Relaxed structures from a DFT study of Al on Si's site next to S on O's site in SiO2 (P3221)

They can include metastable forms, forms that only their symmetry keeps from distorting, and reference structures, such as a clean host or a free molecule. Many lattices were held, and may come from another functional. Learned potentials proposed many of the starting structures, and made any amorphous part.

A supercell with the defect (1 Al, 95 O, 1 S and 47 Si atoms, charge -1), relaxed in r2SCAN:
144
Lattice="-12.2981 4.2602 0 -2.4596 -12.7805 0 7.3788 4.2602 10.8321" pbc="T T T"
Si -8.488 -6.27 0.021
Si -1.183 -1.993 0.069
O -4.639 -10.168 0.619
O -6.988 -6.049 0.582
O -2.165 -6.005 0.606
O -11.693 -5.923 0.554
O -9.571 -1.78 0.642
O -7.099 2.536 0.602
O -4.652 -1.76 0.663
O -12.014 2.413 0.704
O -7.103 -2.513 1.145
O -9.524 1.742 1.119
O -4.647 1.82 1.11
O -4.574 -6.757 1.21
O -12.022 -2.55 1.165
O -2.198 -2.453 1.243
O -9.365 -6.785 1.276
S -1.996 -11.596 1.376
Si -6.058 -6.554 1.805
Si -10.892 -6.519 1.787
Si -1.192 -6.55 1.78
Si -8.557 -2.271 1.8
Si -3.683 -2.292 1.847
Si -10.955 1.946 1.826
Si -6.102 2.022 1.763
Si -3.788 -10.782 1.86
O -11.456 -7.912 2.411
O -6.597 -7.939 2.434
O -1.743 -7.912 2.435
O -4.19 -3.713 2.424
O -11.438 0.534 2.448
O -6.607 0.622 2.395
O -9.062 -3.653 2.452
O -2.199 0.768 2.456
O -1.092 -5.42 2.943
O -3.696 -9.627 3.003
O -10.87 -5.469 3.036
O -6.053 -5.45 2.992
O 1.475 -1.238 3.023
O -8.463 -1.146 2.959
O -6.037 3.11 2.957
O -3.702 -1.251 3.087
Si -7.536 -8.548 3.604
Si -2.666 -8.545 3.6
Si -9.968 -4.285 3.633
Si -5.112 -4.301 3.62
Si -0.132 -4.297 3.588
Si -7.508 -0.004 3.585
Si -9.928 4.254 3.58
Si -2.825 -0.032 3.686
O -1.032 -3.1 4.187
O -8.447 -7.396 4.268
O -3.56 -7.381 4.269
O -10.906 -3.14 4.274
O -6.031 -3.141 4.254
O -8.434 1.132 4.252
O 1.439 1.075 4.329
O -3.771 0.968 4.52
O -1.704 -9.19 4.731
O -6.549 -0.625 4.727
O -1.662 -0.601 4.662
O -8.951 3.665 4.733
O -8.997 -4.864 4.792
O -4.176 -4.901 4.795
O 0.756 -4.911 4.79
O -4.142 3.576 4.751
Si -1.11 -1.962 5.333
Si -8.51 -6.267 5.421
Si -3.63 -6.278 5.438
Si 1.308 -6.281 5.436
Si -6.065 -2.005 5.41
Si 1.316 2.244 5.422
Si -8.49 2.279 5.392
Si -3.665 2.236 5.512
O 0.34 -1.694 5.989
O -2.156 2.448 6.046
O -7.027 2.521 6.028
O -7.046 -6.054 6.055
O -2.161 -6.029 6.053
O -9.548 -1.754 6.096
O -4.603 -1.807 6.063
O 2.757 2.548 6.089
O -2.1 -2.468 6.499
O -4.612 -6.823 6.603
O 0.3 -6.792 6.591
O -7.091 -2.459 6.564
O 2.782 -2.453 6.554
O 0.311 1.762 6.597
O -7.071 6.037 6.582
O -4.598 1.903 6.783
Si -6.069 -6.542 7.246
Si -1.16 -6.528 7.218
Si -3.552 -2.321 7.185
Si 1.313 -2.212 7.176
Si -1.155 1.98 7.23
Si 3.772 2.024 7.233
Si -8.525 -2.233 7.26
Si -6.123 2.049 7.28
O -3.96 -3.778 7.751
O 0.74 -3.588 7.798
O -6.682 0.657 7.841
O -1.681 -7.913 7.86
O -9.02 -3.635 7.893
O -1.663 0.599 7.887
O 3.253 0.637 7.875
O -4.196 4.887 7.91
O -5.973 -5.391 8.361
O -1.089 -5.392 8.364
O 3.806 -5.373 8.417
O -3.475 -1.219 8.37
O 1.368 -1.106 8.356
O -1.108 3.119 8.382
O 3.853 3.134 8.404
O -6.15 3.175 8.441
Si -5.021 -4.201 8.923
Si -0.167 -4.221 8.979
Si -2.595 -0.05 9.046
Si 2.291 0.034 9.027
Si -0.18 4.275 9.018
Si 2.331 -8.504 9.052
Si -7.588 0.071 9.063
Si -5.14 4.266 9.07
O -5.85 -2.918 9.319
O 3.717 -3.013 9.596
O 1.349 1.201 9.628
O -1.106 5.452 9.614
O 1.387 -7.348 9.662
O -1.11 -3.1 9.653
O -3.554 1.09 9.668
O -6.059 5.406 9.739
O 0.788 -4.828 10.128
O -4.178 -4.828 10.173
O -1.643 -0.621 10.224
O 3.178 -0.559 10.244
O -4.19 3.59 10.188
O 5.689 3.643 10.235
O 0.737 3.675 10.211
O -6.667 -0.393 10.265
Al -5.878 -1.857 10.685
Si 1.301 -6.2 10.798
Si 3.735 -1.965 10.825
Si -3.649 2.211 10.828
Si 1.275 2.283 10.827
Si -1.181 6.569 10.787
